Relaxed point defects in Ca14CdHgO16 (P4/mmm)

Each is one defect in a periodic cell, named by the atoms that it adds and removes. Nearby atoms may have rearranged, and its site needn't be the most stable one. Unless it was free, the lattice is the bulk crystal's, which may come from another functional.

One O vacancy (Ca28Cd2Hg2O31, charge +2), loosely relaxed in r2SCAN:
63
Lattice="0 0 9.5824 9.5826 0 0 0 9.5826 0" pbc="T T T"
Ca 4.791 2.279 0
Cd 0 0.002 2.409
O 2.42 0.004 2.383
Ca 4.791 0.003 2.43
O 7.162 0.003 2.385
O 0 2.421 2.383
Ca 2.381 2.386 2.394
O 4.791 2.391 2.357
Ca 7.201 2.386 2.394
Ca 0 4.794 2.429
O 2.387 4.794 2.357
Hg 4.791 4.795 2.42
O 7.195 4.795 2.353
O -0.001 7.166 2.385
Ca 2.381 7.203 2.394
O 4.791 7.198 2.352
Ca 7.2 7.203 2.395
O 0 0.002 4.79
Ca 2.371 0.003 4.788
O 4.792 0.003 4.788
Ca 7.213 0.003 4.789
Ca 0 2.375 4.788
O 2.407 2.411 4.787
Ca 4.79 2.412 4.791
O 7.174 2.411 4.786
O -0.001 4.794 4.787
Ca 2.408 4.795 4.79
O 4.791 4.794 4.788
Ca 7.174 4.795 4.788
Ca -0.001 7.213 4.789
O 2.408 7.179 4.786
Ca 4.791 7.177 4.788
O 7.174 7.179 4.787
Ca 4.791 0.004 7.145
Ca 0 4.795 7.145
Cd 0 0.002 7.17
O 2.42 0.004 7.192
O 7.162 0.004 7.195
O 0 2.422 7.193
Ca 2.382 2.387 7.178
O 4.791 2.392 7.226
Ca 7.201 2.387 7.178
O 2.386 4.795 7.224
Hg 4.791 4.794 7.156
O 7.196 4.795 7.22
O -0.001 7.167 7.194
Ca 2.381 7.204 7.178
O 4.791 7.198 7.22
Ca 7.201 7.204 7.179
O 0 0.002 9.581
Ca 2.353 0.003 9.579
O 4.791 0.005 9.579
Ca 7.229 0.001 9.581
Ca 0 2.356 9.58
O 2.429 2.432 9.578
O 7.154 2.431 9.577
O 0 4.794 9.578
Ca 2.274 4.795 9.581
Ca 7.309 4.793 9.578
Ca -0.001 7.23 9.58
O 2.428 7.157 9.577
O 7.153 7.156 9.578
Ca 4.79 7.313 9.578

One O vacancy (Ca28Cd2Hg2O31, charge +1, atomic moments summing to 0.6 μB), loosely relaxed in r2SCAN:
63
Lattice="0 0 9.5824 9.5826 0 0 0 9.5826 0" pbc="T T T"
O -0.001 0.002 -0.001
Ca 7.221 0.002 -0.001
Ca 4.791 2.309 -0.001
Hg 4.793 4.797 2.294
Cd 0 0.002 2.408
O 2.408 0.004 2.386
Ca 4.791 0.004 2.424
O 7.174 0.004 2.389
O 4.791 2.337 2.372
O 0 2.409 2.386
Ca 2.388 2.393 2.393
Ca 7.194 2.394 2.394
Ca 0.001 4.794 2.423
O 2.332 4.794 2.372
O 7.249 4.795 2.371
O 0 7.178 2.388
Ca 2.389 7.196 2.394
Ca 7.194 7.197 2.395
O 4.791 7.251 2.37
O 0 0.002 4.79
Ca 2.377 0.003 4.788
O 4.792 0.003 4.786
Ca 7.206 0.004 4.79
O 2.402 2.406 4.785
Ca 4.79 2.424 4.79
O 7.179 2.406 4.785
Ca 9.582 2.381 4.789
O 0 4.794 4.786
Ca 2.422 4.795 4.79
O 4.791 4.793 4.791
Ca 7.16 4.795 4.789
Ca 0 7.207 4.79
O 2.402 7.184 4.786
Ca 4.791 7.163 4.789
O 7.18 7.184 4.787
Ca 4.791 0.003 7.148
Ca 9.582 4.795 7.148
Cd 0 0.002 7.173
O 2.408 0.004 7.19
O 7.174 0.004 7.193
O 4.791 2.338 7.208
O 0 2.41 7.19
Ca 2.388 2.394 7.175
Ca 7.194 2.394 7.176
O 2.333 4.795 7.207
O 7.25 4.795 7.206
O 0 7.179 7.193
Ca 2.388 7.197 7.176
Ca 7.194 7.197 7.178
O 4.791 7.252 7.206
Hg 4.789 4.793 7.289
Ca 2.36 0.003 9.579
O 4.791 0.004 9.577
Ca -0.001 2.364 9.58
O 2.417 2.42 9.576
O 7.165 2.42 9.577
O 0 4.794 9.577
Ca 2.303 4.794 9.581
Ca 7.279 4.794 9.579
Ca 0 7.223 9.581
O 2.417 7.168 9.577
O 7.165 7.168 9.578
Ca 4.791 7.282 9.578

One interstitial O atom (Ca28Cd2Hg2O33, charge -2), loosely relaxed in r2SCAN:
65
Lattice="0 0 9.5824 9.5826 0 0 0 9.5826 0" pbc="T T T"
Ca 7.197 0.003 0.005
O 7.186 2.398 0
O 9.569 4.793 0.005
Ca 0.007 7.195 0.005
O 2.403 7.182 0.001
O 7.21 7.207 0.006
O 4.794 9.565 0.006
O 3.689 3.686 1.26
Hg 4.886 4.892 2.338
Cd 0.01 0.009 2.391
O 0.001 2.391 2.398
Ca 2.424 2.423 2.405
Ca 7.189 2.369 2.411
O 7.229 4.819 2.414
Ca 9.522 4.787 2.405
Ca 2.368 7.185 2.412
O 4.823 7.226 2.416
Ca 7.208 7.205 2.399
O 9.547 7.218 2.4
Ca 4.788 9.52 2.404
O 7.219 9.545 2.399
O 2.393 9.581 2.398
O 5.015 2.044 2.628
O 2.046 5.012 2.63
Ca 2.381 0.003 4.791
Ca 7.195 0.001 4.798
Ca 0.005 2.38 4.79
O 2.392 2.389 4.794
Ca 4.8 2.369 4.801
O 7.218 2.392 4.826
Ca 2.369 4.797 4.804
O 4.788 4.788 4.835
Ca 7.189 4.778 4.817
O 9.528 4.786 4.821
Ca 0.003 7.191 4.799
O 2.395 7.217 4.827
Ca 4.781 7.188 4.817
O 7.184 7.182 4.8
O 4.788 9.528 4.821
O 9.576 9.574 4.794
Hg 4.788 4.785 7.029
Cd 0.002 0.003 7.189
Ca 4.78 0.008 7.191
O 4.792 2.257 7.181
Ca 2.389 2.389 7.174
Ca 7.177 2.404 7.189
O 9.556 2.385 7.164
Ca 0.009 4.78 7.191
O 2.258 4.791 7.183
O 7.359 4.79 7.157
Ca 2.406 7.176 7.19
Ca 7.176 7.173 7.194
O 9.58 7.187 7.192
O 4.793 7.358 7.156
O 2.386 9.556 7.164
O 7.185 9.578 7.192
O 4.982 4.98 9.124
O 2.235 2.231 9.424
Ca 7.199 4.796 9.541
Ca 4.799 7.197 9.539
Ca 4.8 2.403 9.578
Ca 9.573 2.368 9.573
Ca 2.406 4.796 9.578
Ca 2.368 9.569 9.573
O 9.557 9.556 9.576

One interstitial O atom (Ca28Cd2Hg2O33, charge -1, atomic moments summing to 0.9 μB), loosely relaxed in r2SCAN:
65
Lattice="0 0 9.5824 9.5826 0 0 0 9.5826 0" pbc="T T T"
O 2.41 7.173 0.004
Ca 2.467 4.729 0.098
O 3.965 3.502 1.701
Ca 2.297 2.346 2.413
Ca 7.233 2.389 2.384
O 9.564 2.392 2.39
O 7.243 4.816 2.392
Ca 9.519 4.794 2.388
Hg 4.871 5.16 2.384
Ca 2.33 7.203 2.397
Ca 7.243 7.217 2.388
O 9.559 7.215 2.393
O 4.834 7.283 2.421
Ca 4.775 9.494 2.381
O 2.389 9.573 2.389
O 7.207 9.555 2.386
Cd 9.568 9.579 2.388
O 5.045 2.01 2.531
O 2.086 4.968 2.458
Ca 2.371 4.788 4.747
Ca 7.19 0.012 4.782
O 2.376 2.383 4.776
Ca 4.777 2.399 4.767
O 7.189 2.401 4.8
Ca 9.56 2.386 4.806
Ca 7.181 4.788 4.805
O 9.548 4.792 4.799
O 2.397 7.191 4.802
O 7.181 7.19 4.788
Ca 9.58 7.196 4.8
Ca 2.374 9.57 4.801
O 4.781 9.554 4.794
O 9.575 9.58 4.79
O 4.783 4.801 4.857
Ca 4.783 7.203 4.851
Hg 4.771 4.78 7.088
Ca 4.78 0.014 7.174
O 7.184 0.003 7.178
Cd 9.581 0.002 7.185
O 4.783 2.269 7.155
Ca 2.39 2.407 7.171
Ca 7.167 2.411 7.173
O 9.563 2.387 7.17
Ca 0.012 4.781 7.194
O 2.27 4.785 7.174
O 7.329 4.801 7.163
O 0.003 7.187 7.184
Ca 2.399 7.153 7.196
Ca 7.193 7.184 7.179
O 4.798 7.342 7.168
O 2.386 9.566 7.171
O 4.851 4.886 9.255
O 2.304 2.319 9.492
Ca 7.17 4.79 9.539
Ca 4.791 7.197 9.499
Ca 7.197 -0.001 9.571
Ca 4.795 2.396 9.561
O 7.178 2.396 9.563
Ca 9.568 2.376 9.552
O 9.57 4.781 9.577
Ca 0.013 7.175 9.568
O 7.189 7.19 9.576
Ca 2.364 9.576 9.556
O 4.782 9.566 9.573
O 9.567 9.561 9.573

One interstitial Ca atom (Ca29Cd2Hg2O32, charge +2), loosely relaxed in r2SCAN:
65
Lattice="0 0 9.5824 9.5826 0 0 0 9.5826 0" pbc="T T T"
O 0.012 0.01 0
O 2.476 2.472 0.098
Ca 3.757 3.758 1.48
O 4.841 2.22 2.435
Ca 7.179 2.35 2.39
O 9.513 2.368 2.398
O 7.337 4.73 2.357
O 2.223 4.843 2.438
Ca 9.577 4.777 2.388
Ca 2.351 7.178 2.392
O 9.578 7.175 2.377
O 4.733 7.332 2.356
Ca 7.312 7.307 2.356
O 2.371 9.511 2.396
Cd 9.534 9.532 2.394
Ca 4.779 9.571 2.388
O 7.175 9.575 2.379
Ca 2.113 2.11 2.55
Hg 5.343 5.34 2.78
O 7.152 7.15 4.744
O 2.367 2.368 4.795
Ca 4.786 2.378 4.774
O 7.182 2.386 4.791
Ca 9.542 2.362 4.828
Ca 2.377 4.788 4.775
O 4.767 4.765 4.828
O 9.566 4.775 4.789
O 2.388 7.183 4.793
Ca 9.574 7.192 4.788
Ca 2.362 9.544 4.827
O 4.777 9.565 4.789
Ca 7.194 9.571 4.79
O 9.573 9.571 4.783
Ca 7.25 4.753 4.87
Ca 4.755 7.247 4.87
O 4.795 2.299 7.131
O 2.299 4.791 7.133
Ca 9.548 4.789 7.144
Ca 4.791 9.548 7.144
O 2.405 0.008 7.193
O 0.012 2.401 7.194
Ca 2.389 2.386 7.162
Ca 7.22 2.368 7.15
Hg 4.787 4.785 7.195
O 7.246 4.777 7.176
Ca 2.367 7.215 7.153
O 4.778 7.243 7.177
Ca 7.187 7.185 7.171
O 9.57 7.175 7.173
O 7.176 9.569 7.175
Cd 9.579 9.577 7.18
Ca 4.939 2.199 9.359
Ca 2.201 4.935 9.361
O 7.199 2.372 9.547
O 4.811 4.807 9.526
Ca 7.182 4.784 9.538
O 9.548 4.798 9.544
O 2.373 7.195 9.548
Ca 4.786 7.179 9.54
Ca 9.557 7.227 9.549
O 4.799 9.546 9.543
Ca 9.567 2.378 9.567
O 7.181 7.18 9.578
Ca 2.379 9.561 9.565
Ca 7.23 9.557 9.551

One interstitial Ca atom (Ca29Cd2Hg2O32, charge +1, atomic moments summing to 0.8 μB), relaxed in r2SCAN:
65
Lattice="0 0 9.5824 9.5826 0 0 0 9.5826 0" pbc="T T T"
O 2.455 2.454 0.061
Ca 3.757 3.756 1.423
Ca 4.785 0.002 2.388
O 7.182 0.005 2.376
O 4.789 2.209 2.402
Ca 7.159 2.392 2.39
O 9.509 2.36 2.394
Ca 0.005 4.782 2.386
O 2.211 4.79 2.404
O 7.401 4.787 2.367
O 0.009 7.181 2.376
Ca 2.394 7.158 2.391
Ca 7.274 7.27 2.369
O 4.788 7.397 2.365
O 2.362 9.507 2.395
Cd 9.527 9.525 2.394
Ca 2.113 2.11 2.545
Hg 5.263 5.261 2.842
O 2.367 2.365 4.786
Ca 4.786 2.394 4.772
O 7.178 2.397 4.783
Ca 9.539 2.369 4.824
Ca 2.397 4.785 4.772
O 9.582 4.778 4.783
O 2.399 7.176 4.783
O 7.17 7.167 4.766
Ca 9.581 7.194 4.78
Ca 2.369 9.537 4.825
O 4.779 9.579 4.783
Ca 7.195 9.579 4.78
O 9.578 9.577 4.781
Ca 7.255 4.772 4.872
Ca 4.774 7.252 4.874
O 4.785 4.782 5.054
O 4.796 2.234 7.123
Ca 7.214 2.381 7.145
O 2.235 4.795 7.123
Ca 9.547 4.794 7.135
Ca 2.381 7.212 7.145
Ca 4.796 9.545 7.135
O 2.394 0.008 7.192
O 0.009 2.391 7.191
Ca 2.394 2.394 7.156
Hg 4.793 4.791 7.231
O 7.303 4.778 7.193
Ca 7.183 7.18 7.177
O 9.577 7.187 7.174
O 4.78 7.299 7.193
O 7.188 9.575 7.174
Cd 9.576 9.575 7.176
Ca 4.935 2.17 9.329
Ca 2.173 4.934 9.328
O 4.781 4.779 9.429
O 9.541 4.796 9.542
O 4.798 9.539 9.542
O 0.012 0.01 9.581
O 7.185 2.376 9.551
Ca 9.557 2.377 9.565
Ca 7.179 4.789 9.559
O 2.377 7.184 9.55
Ca 4.792 7.178 9.559
O 7.181 7.179 9.576
Ca 9.552 7.228 9.557
Ca 7.23 9.55 9.557
Ca 2.379 9.556 9.565

One interstitial Hg atom (Ca28Cd2Hg3O32, charge +2), loosely relaxed in r2SCAN:
65
Lattice="0 0 9.5824 9.5826 0 0 0 9.5826 0" pbc="T T T"
O 2.374 2.358 0.041
O 7.175 7.154 0.036
O 9.563 9.546 0.012
O 4.766 4.746 0.062
Hg 3.891 3.865 2.3
O 7.164 0.034 2.374
Ca 2.046 2.026 2.392
O 4.921 2.145 2.373
Ca 7.214 2.305 2.375
O 9.494 2.36 2.374
O 7.373 4.585 2.38
Ca 9.565 4.752 2.375
O 2.172 4.902 2.371
Hg 5.681 5.653 2.449
O 0.058 7.144 2.374
Ca 2.33 7.192 2.375
O 4.615 7.345 2.381
Ca 7.515 7.491 2.359
O 2.382 9.473 2.374
Ca 4.772 9.538 2.375
Cd 9.574 9.55 2.377
O 2.369 2.352 4.721
O 4.779 4.757 4.693
O 7.171 7.148 4.708
O 9.565 9.545 4.742
Ca 4.786 2.344 4.823
Ca 9.538 2.348 4.809
O 7.163 2.364 4.797
Ca 7.203 4.732 4.849
Ca 2.362 4.766 4.824
O 9.568 4.754 4.781
O 2.384 7.144 4.796
Ca 0.007 7.16 4.806
Ca 4.75 7.179 4.848
Ca 2.366 9.522 4.81
O 4.772 9.547 4.783
Ca 7.179 9.567 4.808
Ca 2.362 2.348 7.164
O 4.763 2.297 7.161
Ca 7.178 2.351 7.165
O 9.569 2.365 7.167
O 2.312 4.747 7.163
Hg 4.771 4.75 7.166
O 7.231 4.762 7.172
Ca 9.563 4.755 7.166
O 9.559 7.146 7.166
Ca 2.367 7.16 7.166
O 4.781 7.206 7.173
Ca 7.182 7.162 7.17
Ca 4.771 9.544 7.167
O 7.162 9.539 7.167
Cd 9.568 9.548 7.169
O 2.385 9.552 7.167
Ca 4.794 2.326 9.485
O 7.163 2.364 9.536
Ca 9.54 2.351 9.526
Ca 7.183 4.74 9.508
Ca 2.344 4.776 9.485
O 2.384 7.145 9.536
Ca 0.009 7.162 9.521
Ca 4.756 7.162 9.509
Ca 2.367 9.526 9.526
Ca 7.179 9.57 9.521
O 9.562 4.756 9.551
O 4.773 9.541 9.551

One interstitial Hg atom (Ca28Cd2Hg3O32, charge +1, atomic moments summing to 0.9 μB), loosely relaxed in r2SCAN:
65
Lattice="0 0 9.5824 9.5826 0 0 0 9.5826 0" pbc="T T T"
O 2.367 2.349 0.024
O 7.183 7.162 0.021
O 9.562 9.545 0.004
Hg 3.922 3.901 2.257
O 7.186 0.027 2.377
Ca 2.077 2.056 2.39
O 4.891 2.08 2.37
Ca 7.187 2.33 2.372
O 9.495 2.338 2.375
O 7.442 4.618 2.381
Ca 9.562 4.752 2.372
O 2.099 4.868 2.37
O 0.052 7.164 2.377
Ca 2.354 7.163 2.373
O 4.644 7.417 2.382
Ca 7.48 7.454 2.357
O 2.363 9.474 2.375
Ca 4.774 9.54 2.372
Cd 9.57 9.546 2.381
Hg 5.644 5.62 2.493
O 2.361 2.346 4.73
O 7.179 7.157 4.722
Ca 9.536 2.348 4.809
Ca 4.776 2.352 4.817
O 7.161 2.365 4.792
Ca 2.369 4.761 4.818
O 9.573 4.753 4.784
O 2.386 7.146 4.793
Ca 0.01 7.158 4.81
Ca 2.364 9.523 4.809
O 9.563 9.545 4.759
O 4.77 9.552 4.784
Ca 7.177 9.569 4.81
Ca 7.211 4.738 4.853
O 4.786 4.764 4.873
Ca 4.756 7.186 4.853
O 4.761 2.233 7.159
Ca 2.366 2.354 7.161
Ca 7.165 2.358 7.161
O 9.564 2.353 7.168
O 2.256 4.746 7.16
Hg 4.776 4.752 7.168
O 7.298 4.761 7.175
Ca 9.568 4.755 7.162
Ca 2.378 7.151 7.162
Ca 7.177 7.153 7.17
O 9.563 7.155 7.17
O 4.783 7.273 7.176
O 2.376 9.549 7.168
Ca 4.773 9.544 7.162
O 7.175 9.541 7.171
Cd 9.568 9.545 7.173
Ca 4.786 2.325 9.482
Ca 9.539 2.35 9.529
O 7.161 2.365 9.533
O 4.764 4.746 9.463
Ca 7.178 4.748 9.516
Ca 2.342 4.769 9.484
O 9.56 4.755 9.541
O 2.385 7.143 9.535
Ca 0.011 7.16 9.528
Ca 4.766 7.159 9.517
Ca 2.364 9.523 9.529
O 4.772 9.541 9.541
Ca 7.177 9.572 9.528

One interstitial Cd atom (Ca28Cd3Hg2O32, charge +2), loosely relaxed in r2SCAN:
65
Lattice="0 0 9.5824 9.5826 0 0 0 9.5826 0" pbc="T T T"
O 7.177 7.162 0.005
O 0.006 9.571 0.002
O 2.481 2.456 0.102
Cd 3.872 3.845 1.63
Ca 7.355 7.328 2.349
O 4.83 2.184 2.406
Ca 7.181 2.335 2.381
O 9.508 2.348 2.39
O 7.356 4.698 2.362
O 2.208 4.801 2.407
Ca 9.575 4.751 2.38
O 0.012 7.149 2.379
Ca 2.351 7.153 2.382
O 4.714 7.334 2.359
O 2.375 9.482 2.39
Cd 9.553 9.523 2.394
Ca 4.779 9.551 2.381
O 7.178 9.573 2.379
Ca 2.126 2.102 2.498
Hg 5.431 5.411 2.821
O 7.147 7.133 4.74
Ca 9.544 2.344 4.819
O 2.366 2.352 4.78
Ca 4.778 2.364 4.772
O 7.174 2.372 4.787
Ca 2.378 4.764 4.775
O 4.77 4.75 4.833
O 9.571 4.758 4.785
O 2.387 7.161 4.786
Ca 9.576 7.172 4.794
Ca 2.359 9.532 4.819
O 4.776 9.557 4.784
Ca 7.194 9.559 4.793
O 9.571 9.552 4.78
Ca 7.26 4.731 4.885
Ca 4.743 7.244 4.887
O 4.787 2.277 7.125
O 2.298 4.765 7.128
Ca 4.784 9.532 7.149
Ca 7.208 2.349 7.155
O 0.006 2.378 7.189
Ca 2.383 2.365 7.159
Hg 4.777 4.753 7.183
O 7.244 4.757 7.183
Ca 9.555 4.765 7.15
Ca 2.364 7.185 7.155
O 4.776 7.219 7.183
Ca 7.185 7.163 7.179
O 9.567 7.152 7.174
O 7.17 9.548 7.174
O 2.399 9.568 7.189
Cd 9.576 9.556 7.181
Ca 4.885 2.193 9.377
Ca 2.22 4.864 9.383
O 7.185 2.356 9.547
O 4.789 4.769 9.523
Ca 7.173 4.762 9.541
O 9.54 4.771 9.543
O 2.371 7.168 9.547
Ca 4.777 7.151 9.54
Ca 9.561 7.197 9.547
O 4.79 9.517 9.542
Ca 7.218 9.547 9.546
Ca 9.561 2.359 9.561
Ca 2.374 9.544 9.561

One interstitial Cd atom (Ca28Cd3Hg2O32, charge +1, atomic moments summing to 0.8 μB), loosely relaxed in r2SCAN:
65
Lattice="0 0 9.5824 9.5826 0 0 0 9.5826 0" pbc="T T T"
O 0.008 9.573 0
O 2.465 2.443 0.079
Cd 3.866 3.846 1.578
O 4.792 2.148 2.386
O 9.501 2.34 2.387
Ca 7.157 2.366 2.379
O 2.173 4.776 2.388
O 7.417 4.753 2.365
Ca 9.58 4.761 2.379
Ca 2.391 7.141 2.38
O 0.013 7.163 2.377
Ca 7.303 7.273 2.361
O 4.777 7.39 2.364
O 2.362 9.483 2.388
Cd 9.539 9.517 2.394
Ca 4.783 9.554 2.381
O 7.185 9.568 2.378
Ca 2.127 2.108 2.495
Hg 5.344 5.32 2.869
Ca 9.544 2.348 4.814
O 2.365 2.353 4.778
Ca 4.778 2.375 4.768
O 7.175 2.379 4.781
Ca 2.394 4.766 4.769
O 9.58 4.759 4.783
Ca 0.003 7.174 4.786
O 2.397 7.163 4.78
O 7.168 7.15 4.765
Ca 2.363 9.533 4.815
O 4.778 9.561 4.784
Ca 7.196 9.566 4.786
O 9.574 9.556 4.783
Ca 7.26 4.747 4.881
Ca 4.763 7.241 4.882
O 4.78 4.76 5.028
O 4.786 2.211 7.12
Ca 7.2 2.359 7.149
O 2.239 4.766 7.122
Ca 9.555 4.772 7.145
Ca 2.376 7.179 7.148
Ca 4.791 9.528 7.146
O 0.004 2.371 7.187
Ca 2.388 2.37 7.153
Hg 4.781 4.754 7.217
O 7.301 4.759 7.191
Ca 7.183 7.16 7.184
O 9.573 7.167 7.172
O 4.78 7.275 7.192
O 2.392 9.567 7.187
O 7.185 9.553 7.173
Cd 9.577 9.556 7.18
Ca 4.883 2.181 9.36
O 4.772 4.751 9.423
Ca 2.204 4.864 9.363
O 7.18 2.36 9.546
O 9.536 4.772 9.539
O 2.376 7.163 9.545
O 4.791 9.515 9.539
Ca 9.555 2.359 9.56
Ca 7.168 4.769 9.558
Ca 4.786 7.149 9.558
O 7.183 7.167 9.579
Ca 9.561 7.199 9.551
Ca 2.376 9.536 9.561
Ca 7.22 9.545 9.552

O in place of one Ca atom (Ca27Cd2Hg2O33, charge -2), loosely relaxed in r2SCAN:
64
Lattice="0 0 9.5824 9.5826 0 0 0 9.5826 0" pbc="T T T"
Ca 9.578 2.418 0.034
Ca 2.367 4.79 0.011
Ca 7.216 4.789 0.005
Ca 9.579 7.163 0.034
Cd 9.581 0.004 2.347
Hg 4.789 4.791 2.342
O 6.936 4.789 2.344
O 0.002 7.421 2.339
O 2.45 0.001 2.364
Ca 4.789 0 2.357
O 7.13 0.001 2.364
O 0.003 2.178 2.351
O 4.793 2.25 2.365
Ca 2.366 2.415 2.358
Ca 7.222 2.419 2.358
O 2.642 4.79 2.353
Ca 2.356 7.165 2.355
Ca 7.228 7.162 2.361
O 4.792 7.331 2.365
O 9.52 4.882 3.721
O 2.377 2.419 4.746
O 7.198 2.417 4.748
Ca 9.578 2.42 4.687
Ca 2.357 4.795 4.717
Ca 7.238 4.795 4.708
Ca 9.58 7.144 4.682
O 2.382 7.168 4.746
Ca 4.791 7.17 4.75
Ca 7.216 9.581 4.75
O 0.002 0.002 4.824
Ca 2.37 0 4.75
Ca 4.788 2.403 4.751
O 7.196 7.17 4.753
O 4.793 9.578 4.765
O 4.791 4.788 4.902
O 0.018 4.761 5.195
Ca 4.791 -0.001 7.146
O 4.788 2.267 7.148
Hg 4.79 4.791 7.145
Ca 2.385 7.171 7.149
O 4.793 7.314 7.147
O 2.419 9.581 7.148
O 7.162 9.58 7.148
Ca 2.381 2.407 7.152
Ca 7.194 2.405 7.153
O 9.579 2.396 7.176
O 2.284 4.789 7.176
O 7.297 4.788 7.176
O 0.001 7.188 7.175
Ca 7.201 7.17 7.154
Cd 9.582 9.581 7.152
Ca 9.58 4.79 7.325
O 4.79 4.789 9.385
O 0 0.001 9.471
O 4.791 -0.001 9.53
O 0.001 4.791 9.533
O 2.392 2.4 9.555
Ca 4.787 2.406 9.552
O 7.182 2.4 9.556
O 2.394 7.179 9.553
Ca 4.788 7.174 9.552
O 7.181 7.178 9.557
Ca 2.37 9.58 9.553
Ca 7.213 9.579 9.552

O in place of one Ca atom (Ca27Cd2Hg2O33, charge -4), loosely relaxed in r2SCAN:
64
Lattice="0 0 9.5824 9.5826 0 0 0 9.5826 0" pbc="T T T"
Ca 4.754 2.406 0.004
O 7.151 2.388 0.002
Ca 9.557 2.431 0.027
Ca 7.233 4.784 0.001
Ca 7.197 9.561 0.004
Ca 2.29 4.793 0.124
Ca 9.56 7.118 0.104
O 3.095 4.607 2.27
Hg 5.115 4.731 2.349
O 9.324 7.679 2.261
O 2.415 0.025 2.381
O 7.051 0.049 2.386
Cd 9.573 0.144 2.394
O 4.803 2.185 2.39
O 9.561 2.284 2.383
Ca 2.364 2.417 2.385
Ca 7.204 2.389 2.4
O 7.198 4.801 2.407
Ca 2.355 7.103 2.385
Ca 7.151 7.205 2.375
O 4.784 7.317 2.378
Ca 4.747 9.557 2.388
O 0.987 5.57 2.928
Ca 0.02 6.894 4.422
Ca 2.227 4.804 4.538
O 9.556 0.023 4.847
O 2.362 2.385 4.768
Ca 4.746 2.39 4.76
O 7.134 2.364 4.786
Ca 9.548 2.437 4.76
Ca 7.202 4.758 4.82
Ca 4.753 7.148 4.779
O 7.146 7.144 4.765
O 2.432 7.234 4.842
Ca 7.208 9.538 4.762
Ca 2.322 9.557 4.78
O 4.764 9.564 4.798
O 4.771 4.769 4.931
O 9.411 4.645 5.095
Hg 4.715 4.788 7.142
O 2.403 0 7.18
O 4.761 2.242 7.177
Ca 2.355 2.428 7.169
Ca 7.166 2.391 7.181
O 9.553 2.361 7.206
O 2.255 4.781 7.249
O 7.254 4.777 7.223
Ca 9.567 4.799 7.238
Ca 2.335 7.143 7.163
Ca 7.203 7.165 7.16
O 9.556 7.181 7.239
O 4.777 7.315 7.177
Cd 9.569 9.535 7.151
Ca 4.758 9.566 7.17
O 7.128 9.57 7.174
O 4.793 4.777 9.356
O 9.559 0.031 9.462
O 9.535 4.757 9.482
O 2.365 2.382 9.576
Ca 4.758 7.145 9.558
O 2.378 7.178 9.572
O 7.136 7.165 9.562
Ca 2.333 9.566 9.569
O 4.758 9.566 9.552

O in place of one Ca atom (Ca27Cd2Hg2O33, charge -1, atomic moments summing to 0.9 μB), loosely relaxed in r2SCAN:
64
Lattice="0 0 9.5824 9.5826 0 0 0 9.5826 0" pbc="T T T"
Ca 9.58 2.412 0.031
Ca 2.351 4.791 0.009
Ca 7.233 4.791 0.008
Ca 9.58 7.171 0.029
Cd 9.581 0.007 2.344
Hg 4.784 4.79 2.344
O 0.002 7.426 2.339
O 2.461 0 2.363
O 7.12 -0.001 2.364
O -0.001 2.176 2.352
O 4.79 2.286 2.367
Ca 2.345 2.398 2.357
Ca 7.235 2.4 2.358
O 2.68 4.789 2.358
O 6.886 4.789 2.354
Ca 2.343 7.182 2.356
Ca 7.244 7.177 2.36
O 4.792 7.293 2.361
Ca 4.79 9.581 2.357
O 9.529 4.879 3.712
O 2.384 2.42 4.746
O 7.192 2.418 4.747
Ca 9.578 2.407 4.694
Ca 2.352 4.793 4.722
Ca 7.24 4.793 4.714
O 2.387 7.163 4.747
Ca 4.79 7.184 4.75
Ca 9.579 7.153 4.686
Ca 2.364 9.581 4.749
Ca 7.22 9.581 4.75
Ca 4.789 2.392 4.752
O 7.19 7.166 4.752
O 0.001 9.581 4.829
O 4.792 9.58 4.768
O 4.788 4.786 4.875
O 0.011 4.762 5.183
O 4.79 7.273 7.146
O 2.43 9.581 7.147
Ca 4.79 9.581 7.149
O 7.15 9.581 7.149
O 4.792 2.307 7.15
O 0 2.402 7.174
Ca 2.371 2.393 7.151
Ca 7.213 2.393 7.152
O 2.336 4.79 7.169
Hg 4.792 4.791 7.153
O 7.245 4.79 7.168
O 0 7.177 7.171
Ca 2.37 7.186 7.151
Ca 7.213 7.186 7.153
Cd 9.581 9.579 7.151
Ca 0.001 4.787 7.322
O 4.793 4.793 9.426
O 0 0.002 9.464
O 4.792 0 9.531
O 0.001 4.792 9.529
Ca 7.22 -0.001 9.554
O 2.399 2.407 9.554
Ca 4.789 2.392 9.551
O 7.179 2.407 9.555
O 2.4 7.175 9.554
Ca 4.789 7.19 9.55
O 7.179 7.175 9.556
Ca 2.364 9.581 9.552
